Relaxed crystal structures

BiI3 (P-31m), relaxed in HSE06+D3:
{"group": "P-31m", "cell": {"a": 7.406, "c": 6.781}, "sites": [["Bi", "2c", "1/3", "2/3", 0], ["I", "6k", 0.3285, 0, 0.2628]]}

YBi2O4I (P4/mmm), relaxed in HSE06+D3:
{"group": "P4/mmm", "cell": {"a": 3.862, "c": 9.385}, "sites": [["Y", "1a", 0, 0, 0], ["Bi", "2h", 0.5, 0.5, 0.2606], ["O", "4i", 0, 0.5, 0.1452], ["I", "1b", 0, 0, 0.5]]}

YBi2O4F (R-3m), relaxed in HSE06+D3:
{"group": "R-3m", "cell": {"a": 3.845, "c": 27.237}, "sites": [["Y", "3a", 0, 0, 0], ["Bi", "6c", 0, 0, 0.2265], ["O", "6c", 0, 0, 0.3031], ["O", "6c", 0, 0, 0.0891], ["F", "3b", 0, 0, 0.5]]}

YBi2O4F (P4/mmm), relaxed in HSE06+D3:
{"group": "P4/mmm", "cell": {"a": 3.765, "c": 8.421}, "sites": [["Y", "1a", 0, 0, 0], ["Bi", "2h", 0.5, 0.5, 0.2965], ["O", "4i", 0, 0.5, 0.164], ["F", "1b", 0, 0, 0.5]]}

Bi2CdO4 (R-3m), relaxed in HSE06+D3:
{"group": "R-3m", "cell": {"a": 3.862, "c": 28.421}, "sites": [["Cd", "3a", 0, 0, 0], ["Bi", "6c", 0, 0, 0.2302], ["O", "6c", 0, 0, 0.3006], ["O", "6c", 0, 0, 0.1011]]}

YBiO2S (P3m1), relaxed in HSE06+D3:
{"group": "P3m1", "cell": {"a": 3.819, "c": 6.646}, "sites": [["S", "1a", 0, 0, 0], ["Y", "1b", "1/3", "2/3", 0.2672], ["O", "1c", "2/3", "1/3", 0.3575], ["O", "1b", "1/3", "2/3", 0.6065], ["Bi", "1c", "2/3", "1/3", 0.7067]]}

Bi2ThO4S (R-3m), relaxed in r2SCAN+rVV10:
{"group": "R-3m", "cell": {"a": 3.942, "c": 30.104}, "sites": [["Th", "3a", 0, 0, 0], ["Bi", "6c", 0, 0, 0.2294], ["O", "6c", 0, 0, 0.3069], ["O", "6c", 0, 0, 0.0811], ["S", "3b", 0, 0, 0.5]]}

Bi2ThO5 (R-3m), relaxed in r2SCAN+rVV10:
{"group": "R-3m", "cell": {"a": 3.895, "c": 27.298}, "sites": [["Th", "3a", 0, 0, 0], ["Bi", "6c", 0, 0, 0.2185], ["O", "6c", 0, 0, 0.3032], ["O", "6c", 0, 0, 0.0892], ["O", "3b", 0, 0, 0.5]]}

BiCdO2Br (I4mm), relaxed in HSE06+D3:
{"group": "I4mm", "cell": {"a": 3.856, "c": 12.266}, "sites": [["Br", "2a", 0, 0, 0], ["Cd", "2a", 0, 0, 0.6372], ["Bi", "2a", 0, 0, 0.3179], ["O", "4b", 0, 0.5, 0.2323]]}

BiCdO2Br (Amm2), relaxed in HSE06+D3:
{"group": "Amm2", "cell": {"a": 4.019, "b": 3.787, "c": 12.71}, "sites": [["Bi", "2a", 0, 0, 0], ["Cd", "2b", 0.5, 0, 0.3289], ["O", "2a", 0, 0, 0.4096], ["O", "2b", 0.5, 0, 0.9277], ["Br", "2b", 0.5, 0, 0.6682]]}

BiCdO2I (Amm2), relaxed in HSE06+D3:
{"group": "Amm2", "cell": {"a": 4.009, "b": 3.893, "c": 13.335}, "sites": [["Bi", "2a", 0, 0, 0], ["Cd", "2b", 0.5, 0, 0.3399], ["O", "2a", 0, 0, 0.4178], ["O", "2b", 0.5, 0, 0.9295], ["I", "2b", 0.5, 0, 0.673]]}
